Relaxed structures from a DFT study of the ligand transfer F* + Hhfac → hfac* + HF, which hands hfac to a top Hf atom (originally bonded to 6 F) on amorphous HfF4

They can include metastable forms and reference structures, such as a clean host or a free molecule. Learned potentials proposed many of the starting structures, and made any amorphous part.

A slab (C5F90H2Hf21O2), relaxed in r2SCAN+rVV10 with the first 41 atoms held:
120
Lattice="11.8 0 0 0 11.8 0 0 0 27.5" pbc="T T F"
F 5.717 9.584 6
F 1.492 7.548 6.907
F 9.397 2.659 7.144
F 1.214 11.111 7.293
F 5.964 4.958 7.647
F 2.848 3.16 7.697
F 9.274 11.02 7.718
F 5.382 11.571 7.737
F 3.58 6.214 7.822
F 3.494 8.928 7.803
Hf 5.394 9.531 7.841
F 5.854 7.575 8.051
F 11.416 1.073 8.326
F 5.754 2.096 8.572
F 0.294 3.442 8.555
F 7.288 9.639 8.612
F 8.407 6.707 8.658
Hf 2.073 7.484 8.687
Hf 10.201 2.698 8.822
F 10.072 4.825 8.817
F 11.653 7.276 8.796
F 3.118 0.094 8.944
F 1.584 5.478 9.087
Hf 5.205 5.897 9.073
Hf 1.021 11.507 9.11
F 1.482 9.423 9.271
Hf 2.189 3.504 9.42
Hf 8.826 10.73 9.517
Hf 5.036 0.693 9.615
F 9.318 0.978 9.594
F 9.474 8.8 9.646
Hf 9.971 6.732 9.745
F 4.931 10.3 9.732
F 11.016 10.793 9.744
F 8.427 3.249 9.844
F 3.878 7.447 9.807
F 1.375 1.622 9.867
F 7.02 11.754 9.894
F 3.743 4.77 10.005
F 3.712 2.307 10.123
F 6.196 4.356 10.172
F 6.26 6.864 10.531
F 10.854 2.757 10.871
F 1.641 7.37 10.857
F 10.879 5.306 10.993
F 1.717 11.214 11.12
F 6.033 1.938 11.17
F 1.309 3.751 11.301
F 8.652 6.66 11.313
F 11.05 7.728 11.292
F 4.148 0.245 11.478
F 7.356 8.945 11.516
Hf 7.355 3.415 11.553
F 9.023 11.046 11.598
F 8.419 1.66 12.029
F 11.302 0.354 12.116
F 9.152 4.089 12.252
F 6.874 5.201 12.392
Hf 11.364 3.98 12.478
Hf 6.961 7.317 12.466
F 2.291 9.225 12.495
F 0.714 5.69 12.695
F 4.932 7.147 12.663
Hf 0.796 7.753 12.655
Hf 2.867 11.155 12.777
F 11.516 9.509 12.859
F 4.628 10.109 12.869
Hf 9.692 0.485 13.119
F 2.399 1.368 13.057
F 4.192 4.474 13.307
F 10.57 2.358 13.439
F 6.791 2.96 13.509
F 2.514 6.911 13.568
F 4.633 1.494 13.83
F 1.181 3.411 13.755
F 8.476 7.09 13.801
F 10.968 7.179 13.776
F 6.652 8.827 13.943
F 1.253 11.079 14.024
F 6.569 11.537 13.976
F 9.472 10.452 14.05
F 10.636 4.832 14.18
Hf 3.121 2.904 14.333
Hf 4.172 6.284 14.534
F 6.151 6.267 14.53
F 8.393 1.245 14.619
F 1.01 8.571 14.675
F 10.936 0.285 14.801
F 4.203 8.402 14.82
F 3.551 11.018 14.78
Hf 5.382 10.093 14.888
Hf 11.422 10.071 14.931
Hf 6.407 1.651 15.057
F 2.86 4.75 15.23
Hf 9.797 6.431 15.325
F 4.954 3.117 15.465
F 8.562 4.923 15.577
F 10.276 8.55 15.622
F 2.538 1.977 15.844
F 5.52 0.108 16.062
F 4.276 6.448 16.425
F 5.976 9.38 16.543
F 11.133 6.087 16.608
F 7.116 2.23 16.69
H 7.422 5.235 16.679
O 8.4 7.157 16.732
F 0.221 10.412 16.677
F 8.528 9.925 17.127
O 6.649 5.013 17.271
C 7.816 7.714 17.695
C 6.253 5.893 18.115
C 8.397 9.069 18.151
F 4.414 4.417 18.37
C 6.751 7.153 18.391
F 9.618 8.846 18.654
C 5.114 5.353 18.99
F 7.65 9.648 19.088
H 6.267 7.728 19.164
F 4.297 6.331 19.38
F 5.667 4.809 20.092

A slab (C5F90H2Hf21O2), relaxed in r2SCAN+rVV10 with the first 41 atoms held:
120
Lattice="11.8 0 0 0 11.8 0 0 0 27.5" pbc="T T F"
F 5.717 9.584 6
F 1.492 7.548 6.907
F 9.397 2.659 7.144
F 1.214 11.111 7.293
F 5.964 4.958 7.647
F 2.848 3.16 7.697
F 9.274 11.02 7.718
F 5.382 11.571 7.737
F 3.58 6.214 7.822
F 3.494 8.928 7.803
Hf 5.394 9.531 7.841
F 5.854 7.575 8.051
F 11.416 1.073 8.326
F 5.754 2.096 8.572
F 0.294 3.442 8.555
F 7.288 9.639 8.612
F 8.407 6.707 8.658
Hf 2.073 7.484 8.687
Hf 10.201 2.698 8.822
F 10.072 4.825 8.817
F 11.653 7.276 8.796
F 3.118 0.094 8.944
F 1.584 5.478 9.087
Hf 5.205 5.897 9.073
Hf 1.021 11.507 9.11
F 1.482 9.423 9.271
Hf 2.189 3.504 9.42
Hf 8.826 10.73 9.517
Hf 5.036 0.693 9.615
F 9.318 0.978 9.594
F 9.474 8.8 9.646
Hf 9.971 6.732 9.745
F 4.931 10.3 9.732
F 11.016 10.793 9.744
F 8.427 3.249 9.844
F 3.878 7.447 9.807
F 1.375 1.622 9.867
F 7.02 11.754 9.894
F 3.743 4.77 10.005
F 3.712 2.307 10.123
F 6.196 4.356 10.172
F 6.265 6.867 10.521
F 10.853 2.744 10.869
F 1.637 7.376 10.856
F 10.883 5.301 10.99
F 1.71 11.223 11.121
F 6.04 1.947 11.171
F 1.318 3.728 11.304
F 8.649 6.664 11.307
F 11.044 7.721 11.299
F 4.149 0.241 11.487
F 7.337 8.968 11.494
Hf 7.365 3.427 11.552
F 9.019 11.056 11.601
F 11.295 0.329 12.137
F 8.413 1.666 12.057
F 9.167 4.093 12.258
F 6.887 5.215 12.377
Hf 11.373 3.974 12.473
Hf 6.958 7.34 12.456
F 2.27 9.225 12.489
F 4.911 7.186 12.624
F 0.749 5.678 12.662
Hf 0.789 7.74 12.663
Hf 2.849 11.15 12.778
F 11.492 9.489 12.878
F 4.599 10.096 12.886
Hf 9.687 0.482 13.136
F 2.421 1.366 13.08
F 4.227 4.495 13.298
F 10.576 2.346 13.438
F 6.791 2.981 13.506
F 2.52 6.922 13.58
F 1.193 3.397 13.749
F 4.659 1.549 13.838
F 10.987 7.127 13.79
F 8.511 7.257 13.753
F 6.636 8.889 13.925
F 1.25 11.067 14.032
F 6.54 11.584 13.965
F 9.446 10.456 14.063
F 10.745 4.792 14.202
Hf 3.121 2.937 14.329
F 6.198 6.372 14.433
Hf 4.209 6.303 14.494
F 8.377 1.262 14.67
F 1.011 8.565 14.678
F 10.924 0.271 14.818
F 3.568 11.07 14.785
F 4.207 8.402 14.856
Hf 11.404 10.045 14.944
Hf 5.379 10.117 14.893
Hf 6.4 1.692 15.045
F 2.848 4.789 15.191
F 8.474 4.913 15.152
Hf 9.711 6.364 15.267
F 4.96 3.178 15.468
F 10.286 8.528 15.62
F 2.577 2.018 15.859
F 5.563 0.152 16.082
F 4.443 6.316 16.384
F 5.934 9.405 16.562
F 7.034 2.396 16.71
F 10.904 5.965 16.677
O 8.355 7.16 16.678
F 0.23 10.405 16.68
F 8.484 9.887 17.092
H 6.718 4.034 17.342
O 7.043 4.958 17.406
C 7.768 7.666 17.653
C 8.29 9.047 18.115
C 6.391 5.742 18.2
F 4.713 4.104 18.338
C 6.744 7.054 18.393
F 9.476 8.847 18.708
C 5.257 5.121 19.014
F 7.476 9.633 18.993
H 6.199 7.636 19.118
F 4.316 6.002 19.319
F 5.765 4.627 20.158

A slab (C5F90H2Hf21O2), relaxed in r2SCAN+rVV10 with the first 41 atoms held:
120
Lattice="11.8 0 0 0 11.8 0 0 0 27.5" pbc="T T F"
F 5.717 9.584 6
F 1.492 7.548 6.907
F 9.397 2.659 7.144
F 1.214 11.111 7.293
F 5.964 4.958 7.647
F 2.848 3.16 7.697
F 9.274 11.02 7.718
F 5.382 11.571 7.737
F 3.58 6.214 7.822
F 3.494 8.928 7.803
Hf 5.394 9.531 7.841
F 5.854 7.575 8.051
F 11.416 1.073 8.326
F 5.754 2.096 8.572
F 0.294 3.442 8.555
F 7.288 9.639 8.612
F 8.407 6.707 8.658
Hf 2.073 7.484 8.687
Hf 10.201 2.698 8.822
F 10.072 4.825 8.817
F 11.653 7.276 8.796
F 3.118 0.094 8.944
F 1.584 5.478 9.087
Hf 5.205 5.897 9.073
Hf 1.021 11.507 9.11
F 1.482 9.423 9.271
Hf 2.189 3.504 9.42
Hf 8.826 10.73 9.517
Hf 5.036 0.693 9.615
F 9.318 0.978 9.594
F 9.474 8.8 9.646
Hf 9.971 6.732 9.745
F 4.931 10.3 9.732
F 11.016 10.793 9.744
F 8.427 3.249 9.844
F 3.878 7.447 9.807
F 1.375 1.622 9.867
F 7.02 11.754 9.894
F 3.743 4.77 10.005
F 3.712 2.307 10.123
F 6.196 4.356 10.172
F 6.256 6.854 10.545
F 10.851 2.768 10.875
F 1.643 7.358 10.863
F 10.897 5.318 10.986
F 1.739 11.209 11.125
F 6.019 1.924 11.166
F 1.295 3.791 11.3
F 8.658 6.629 11.313
F 11.055 7.74 11.292
F 4.173 0.228 11.477
Hf 7.341 3.4 11.539
F 7.398 8.902 11.552
F 9.03 11.047 11.595
F 8.4 1.649 12.025
F 11.299 0.406 12.104
F 9.13 4.084 12.212
F 6.846 5.165 12.393
Hf 11.333 3.999 12.48
Hf 6.977 7.271 12.489
F 2.323 9.22 12.494
F 4.956 7.125 12.697
Hf 0.808 7.772 12.656
F 0.666 5.714 12.764
F 11.575 9.562 12.832
Hf 2.907 11.142 12.784
F 4.66 10.079 12.874
F 2.387 1.37 12.995
Hf 9.691 0.496 13.113
F 4.161 4.427 13.299
F 10.507 2.395 13.458
F 6.763 2.935 13.5
F 2.523 6.915 13.57
F 1.112 3.381 13.745
F 4.598 1.432 13.812
F 8.467 6.87 13.832
F 10.93 7.317 13.769
F 6.697 8.76 13.965
F 9.504 10.458 14.034
F 1.287 11.111 14.024
F 6.569 11.5 13.977
F 10.495 4.928 14.105
Hf 3.069 2.87 14.304
F 8.367 1.231 14.619
Hf 4.158 6.228 14.562
F 6.128 6.154 14.563
F 1.027 8.595 14.675
F 10.952 0.312 14.779
F 3.573 10.949 14.79
F 4.254 8.348 14.884
Hf 5.421 10.029 14.916
Hf 11.454 10.1 14.917
Hf 6.358 1.605 15.016
F 2.786 4.701 15.194
F 4.893 3.062 15.442
Hf 9.886 6.534 15.384
F 10.262 8.637 15.686
F 2.479 1.916 15.798
F 5.507 0.09 16.064
F 11.406 3.352 16.337
O 9.183 4.74 16.307
F 4.211 6.337 16.439
F 11.44 6.343 16.444
F 6.155 9.415 16.534
F 7.065 2.281 16.632
F 8.426 7.131 16.554
F 0.265 10.483 16.649
F 10.145 1.823 17.214
H 7.518 6.072 17.187
C 10.578 3.087 17.34
C 9.363 4.043 17.336
O 6.84 5.574 17.739
C 8.5 3.965 18.427
F 11.245 3.186 18.494
C 7.279 4.609 18.462
F 5.138 3.714 18.753
H 8.7 3.224 19.186
C 6.196 4.142 19.44
F 6.629 3.146 20.218
F 5.817 5.153 20.224

A slab (C5F89HHf21O2), relaxed in r2SCAN+rVV10 with the first 41 atoms held:
118
Lattice="11.8 0 0 0 11.8 0 0 0 27.5" pbc="T T F"
F 5.717 9.584 6
F 1.492 7.548 6.907
F 9.397 2.659 7.144
F 1.214 11.111 7.293
F 5.964 4.958 7.647
F 2.848 3.16 7.697
F 9.274 11.02 7.718
F 5.382 11.571 7.737
F 3.58 6.214 7.822
F 3.494 8.928 7.803
Hf 5.394 9.531 7.841
F 5.854 7.575 8.051
F 11.416 1.073 8.326
F 5.754 2.096 8.572
F 0.294 3.442 8.555
F 7.288 9.639 8.612
F 8.407 6.707 8.658
Hf 2.073 7.484 8.687
Hf 10.201 2.698 8.822
F 10.072 4.825 8.817
F 11.653 7.276 8.796
F 3.118 0.094 8.944
F 1.584 5.478 9.087
Hf 5.205 5.897 9.073
Hf 1.021 11.507 9.11
F 1.482 9.423 9.271
Hf 2.189 3.504 9.42
Hf 8.826 10.73 9.517
Hf 5.036 0.693 9.615
F 9.318 0.978 9.594
F 9.474 8.8 9.646
Hf 9.971 6.732 9.745
F 4.931 10.3 9.732
F 11.016 10.793 9.744
F 8.427 3.249 9.844
F 3.878 7.447 9.807
F 1.375 1.622 9.867
F 7.02 11.754 9.894
F 3.743 4.77 10.005
F 3.712 2.307 10.123
F 6.196 4.356 10.172
F 6.28 6.837 10.54
F 10.856 2.782 10.879
F 1.678 7.336 10.865
F 10.889 5.332 10.993
F 1.75 11.208 11.136
F 6.008 1.911 11.153
F 11.105 7.775 11.237
F 1.273 3.834 11.305
F 8.68 6.654 11.345
F 4.167 0.23 11.45
Hf 7.326 3.381 11.543
F 7.371 8.894 11.585
F 9.018 11.038 11.599
F 8.406 1.644 11.994
F 11.279 0.423 12.1
F 9.125 4.083 12.214
F 6.864 5.14 12.401
Hf 11.303 4.005 12.487
Hf 6.958 7.254 12.51
F 2.363 9.251 12.514
F 4.92 7.101 12.625
Hf 0.833 7.811 12.62
F 0.559 5.748 12.842
F 11.638 9.617 12.786
Hf 2.926 11.199 12.805
F 2.33 1.438 12.862
F 4.689 10.15 12.893
Hf 9.672 0.496 13.108
F 4.148 4.378 13.239
F 10.49 2.398 13.454
F 6.681 2.835 13.472
F 2.503 6.875 13.524
F 10.868 7.444 13.644
F 1.063 3.393 13.749
F 4.454 1.182 13.834
F 8.459 6.915 13.894
F 6.649 8.742 13.978
F 9.539 10.431 14.014
F 1.258 11.21 14
F 6.607 11.419 14.085
F 10.374 4.889 14.201
Hf 3.03 2.82 14.253
Hf 4.151 6.177 14.491
F 6.126 6.21 14.458
F 8.348 1.245 14.574
F 1.021 8.601 14.647
F 10.913 0.33 14.795
F 4.209 8.263 14.841
F 3.435 10.737 14.819
Hf 5.341 9.969 14.949
Hf 11.482 10.141 14.882
Hf 6.326 1.504 15.046
F 2.794 4.652 15.151
F 4.851 2.936 15.331
Hf 10.015 6.612 15.299
F 2.387 1.857 15.715
F 10.289 8.634 15.699
F 5.331 0.003 16.037
F 11.664 6.224 16.127
F 4.276 6.244 16.376
F 6.048 9.301 16.562
F 0.287 10.477 16.62
F 7.033 1.851 16.735
O 6.772 4.564 16.65
O 8.781 6.499 16.792
C 6.452 5.036 17.72
F 4.602 3.515 17.863
C 8.13 6.822 17.885
F 8.594 9.134 17.855
C 7.051 6.185 18.374
C 5.343 4.358 18.572
C 8.736 8.023 18.598
F 10.053 7.829 18.776
F 4.532 5.259 19.142
H 6.622 6.542 19.297
F 5.939 3.663 19.562
F 8.178 8.245 19.786
